Relaxed point defects in K3Sr5Ge4Ta4O24 (P-6m2)

Each is one defect in a periodic cell, named by the atoms that it adds and removes. Nearby atoms may have rearranged, and its site needn't be the most stable one. Unless it was free, the lattice is the bulk crystal's, which may come from another functional.

One O vacancy (Ge12K9O71Sr15Ta12), relaxed in r2SCAN:
119
Lattice="-8.3608 -4.8271 0 8.3608 -4.8271 0 0 0 18.3424" pbc="T T T"
O 4.011 -5.556 0.012
O 7.083 -5.516 0.024
O 1.229 -0.72 0.045
Ge -2.81 -4.806 1.243
Ge 2.747 -4.797 1.243
Ge -0.025 -9.598 1.281
Sr -0.017 -6.389 1.759
Sr 5.552 -6.42 1.849
Sr 2.756 -1.598 1.853
O -4.186 -3.969 2.232
O 4.119 -3.97 2.248
O -1.499 -3.937 2.244
O 1.412 -3.931 2.226
O 1.314 -8.758 2.303
O -1.328 -8.654 2.258
O -2.825 -6.342 2.347
O 2.707 -6.35 2.33
O -0.082 -1.521 2.366
Ta -5.547 -3.219 3.381
Ta -0.047 -3.236 3.392
Ta 5.515 -3.231 3.377
O -0.031 -5.115 4.189
O 5.69 -4.998 4.203
O -5.609 -4.934 4.365
K 2.754 -4.821 4.534
O -4.155 -2.435 4.536
K -2.844 -4.822 4.565
O 1.299 -2.534 4.63
O 4.111 -2.518 4.608
K -0.005 -0.033 4.556
O -1.334 -2.613 4.73
O -1.642 -7.292 4.831
O 1.566 -7.31 4.83
Ta -0.021 -6.548 5.523
Ta 5.58 -6.361 5.664
Ta 2.733 -1.597 5.673
O 4.464 -5.141 6.565
O -7.048 -5.511 6.811
O -4.416 -5.515 6.832
O -1.329 -0.797 6.847
O 0.094 -5.376 6.9
O -0.083 -7.986 6.976
O 2.66 -3.051 7
O -3.083 -2.918 7.017
Sr -0.002 -3.058 7.293
Sr 2.747 -8.058 7.378
Sr -2.778 -7.949 7.353
Ge 2.779 -4.836 7.687
Ge -2.762 -4.74 7.715
Ge -0.025 -9.622 7.865
O -4.016 -4.248 9.13
O 4.004 -4.219 9.084
O 1.232 -8.934 9.166
Sr 5.53 -6.454 9.231
Sr 0.018 -6.369 9.208
O 7.069 -4.174 9.181
Sr 2.818 -1.641 9.188
O 0.036 -1.458 9.165
O 1.459 -4.168 9.311
O -1.486 -4.034 9.312
O -2.717 -6.46 9.4
O 2.829 -6.529 9.497
Ge -2.759 -4.882 10.404
Ge 2.777 -4.913 10.399
Ge 0 -0.016 10.45
Sr 5.579 -3.257 11.239
Sr 0.017 -3.233 11.168
Sr -5.571 -3.296 11.292
O -0.018 -8.057 11.416
O -6.957 -5.624 11.416
O -2.879 -3.22 11.421
O 2.842 -3.22 11.39
O -1.359 -0.842 11.44
O -4.178 -5.609 11.474
O -1.369 -5.564 11.518
O 4.244 -5.521 11.481
O 1.414 -5.612 11.559
Ta 2.801 -1.655 12.62
Ta -2.801 -1.642 12.63
Ta 0 -6.44 12.65
O -1.43 -7.295 13.719
K -2.796 -4.85 13.748
O -1.39 -2.478 13.724
O 1.357 -2.466 13.691
O 4.177 -2.467 13.743
O -4.22 -2.441 13.72
O 1.377 -7.315 13.76
O -5.585 -4.872 13.774
O 5.597 -4.883 13.809
K 2.791 -4.848 13.754
K -0.002 -0.035 13.751
O -0.004 -4.907 13.866
Ta -5.587 -3.252 14.931
Ta -0.006 -3.233 14.929
Ta 5.579 -3.249 14.931
O -1.353 -8.859 16.043
O -2.791 -6.412 16.029
O 2.772 -6.416 16.03
O 4.164 -4.067 16.045
O -4.15 -4.048 16.023
O -1.425 -4.035 16.047
O 1.44 -4.009 16.029
O -0.013 -1.58 16.047
O -6.979 -4.08 16.055
Sr -0.009 -6.43 16.435
Sr 5.562 -6.433 16.485
Sr 2.779 -1.612 16.488
Ge -2.796 -4.828 17.048
Ge 2.78 -4.828 17.048
Ge 8.356 -4.825 17.076
O 0.009 -8.191 18.294
K -2.8 -8.025 18.322
K 2.767 -8.03 18.322
O -4.058 -5.551 18.337
O -1.552 -5.545 18.331
O 1.507 -5.531 18.308
O -2.815 -3.375 18.298
O 2.784 -3.37 18.302
K -0.024 -3.187 18.325
